Relaxed structures from a DFT study of these cases:
- an inhibitor layer of butyl(dimethylamino)dimethylsilane (bound by SiMe2(nBu)(NMe2) + H* → SiC6H15* + C2H7N) on amorphous Al2O3 with 7.2 OH per nm²
- a full inhibitor layer of butyl(dimethylamino)dimethylsilane (bound by SiMe2(nBu)(NMe2) + H* → SiC6H15* + C2H7N) on amorphous Al2O3 with 7.2 OH per nm²

They can include metastable forms and reference structures, such as a clean host or a free molecule. Learned potentials proposed many of the starting structures, and made any amorphous part.

A slab (Al36C12H42O61Si2), relaxed in r2SCAN+rVV10 with the first 52 atoms held:
153
Lattice="10.3634 0 0 -0.0736 10.699 0 0 0 32.5" pbc="T T F"
H 0.559 4.656 6
H 9.607 0.713 6.199
H 5.632 10.403 6.731
O 0.467 5.129 6.829
O 9.748 10.666 6.761
H 9.216 6.821 7.071
O 5.081 10.394 7.52
H 5.85 3.325 7.611
H 1.074 0.032 7.696
O 8.667 6.339 7.703
O 9.895 2.857 7.856
O 7.309 9.059 7.923
O 7.394 1.112 8.008
O 5.21 2.731 8.013
O 2.407 3.369 8.13
Al 9.449 4.684 8.081
Al 1.776 5.05 8.104
O 2.843 6.349 8.106
Al 8.641 10.293 8.097
O 1.708 0.529 8.281
Al 1.059 2.227 8.485
Al 5.694 1.061 8.626
O 7.882 4.029 8.639
O 9.609 8.793 8.656
Al 8.473 2.212 8.85
Al 5.698 9.097 8.78
Al 8.071 7.672 8.858
O 3.776 9.044 9.201
Al 3.864 3.176 9.336
O 0.419 4.942 9.326
O 9.387 0.712 9.424
Al 3.141 7.388 9.432
O 4.031 1.361 9.509
O 6.329 7.542 9.528
Al 2.936 10.63 9.5
O 5.972 10.427 9.972
Al 6.879 4.149 10.114
O 0.801 2.328 10.245
O 5.134 4.168 10.174
Al 10.305 8.272 10.16
O 1.593 7.613 10.329
O 9.011 7.104 10.36
O 7.605 2.534 10.503
O 2.728 4.054 10.619
Al 0.226 0.58 10.739
O 4.096 6.629 10.674
Al 0.954 4.024 10.781
O 1.936 10.629 10.955
O 7.274 5.504 11.122
Al 5.875 6.843 11.183
O 9.971 9.604 11.252
Al 4.009 4.947 11.604
Al 5.889 10.118 11.636
Al 8.89 5.931 11.701
O 10.055 4.545 11.956
Al 8.012 1.818 12.089
Al 1.991 7.268 12.086
O 9.741 1.327 12.213
O 6.375 8.448 12.185
O 4.388 10.533 12.48
O 6.882 0.554 12.579
O 2.474 5.648 12.572
O 5.237 5.969 12.618
O 0.271 7.429 12.673
Al 2.555 10.395 12.7
O 4.51 3.569 12.765
Al 10.092 9.129 12.898
O 2.736 8.531 13.069
O 7.625 3.121 13.181
O 2.297 1.435 13.317
O 8.614 5.931 13.511
O 0.878 10.223 13.539
Al 0.392 1.202 13.714
Al 3.481 2.596 13.824
Al 6.006 3.34 13.78
Al 9.675 4.367 13.815
Al 7.063 8.508 13.863
Al 5.343 0.247 14.017
O 8.812 8.626 13.962
Al 2.267 5.361 14.321
Al 5.128 6.145 14.321
O 0.29 2.909 14.361
O 5.06 1.916 14.493
O 0.545 5.511 14.537
Al 9.961 7.043 14.462
H 1.229 3.248 14.683
O 2.622 3.742 14.802
O 6.492 7.147 14.792
O 6.59 9.983 14.779
O 9.389 0.909 14.923
O 6.043 4.72 14.912
O 3.497 6.576 14.87
Al 2.838 8.336 14.944
O 3.817 10.043 14.862
Al 7.638 5.633 15.094
O 0.989 8.032 15.195
O 8.647 4.142 15.341
Al 8.011 10.661 15.65
Al 9.146 2.506 15.84
H 3.713 10.294 15.791
O 8.852 6.746 15.943
H 0.909 8.174 16.148
O 7.567 1.577 16.312
H 8.56 7.589 16.349
O 2.96 8.533 16.697
O 8.423 9.423 16.796
H 6.861 1.853 16.903
H 5.11 2.744 16.959
H 3.873 4.881 17.236
H 6.032 8.042 17.205
O 10.104 2.48 17.252
H 5.193 0.043 17.416
H 2.601 2.773 17.412
H 8.903 9.662 17.59
H 6.154 3.98 17.687
H 1.418 4.986 17.754
H 5.142 6.627 17.788
C 5.267 3.361 17.85
C 5.377 7.673 17.999
H 3.614 0.517 18.074
C 4.032 4.215 18.091
Si 3.823 8.716 18.059
H 8.803 5.159 18.224
C 4.372 10.513 18.186
C 2.771 3.392 18.301
C 1.536 4.253 18.565
H 5.457 2.702 18.703
Si 10.321 3.255 18.663
H 5.942 7.707 18.933
C 8.884 4.402 19.01
H 4.19 4.858 18.964
H 4.92 0.029 19.148
H 2.929 2.701 19.139
H 7.94 3.85 19.052
H 1.695 8.674 19.193
H 1.677 4.838 19.483
H 2.577 7.216 19.548
C 2.685 8.306 19.496
H 0.902 1.261 19.799
C 0.098 1.97 20.018
H 8.998 4.924 19.964
H 9.534 1.397 20.107
H 4.49 6.441 20.632
H 5.182 8.836 20.802
H 2.993 9.978 20.823
C 3.023 8.884 20.876
H 0.306 2.417 20.993
C 4.377 8.457 21.441
C 4.523 6.948 21.598
H 2.243 8.599 21.593
H 5.47 6.687 22.073
H 3.716 6.541 22.213
H 4.517 8.937 22.415
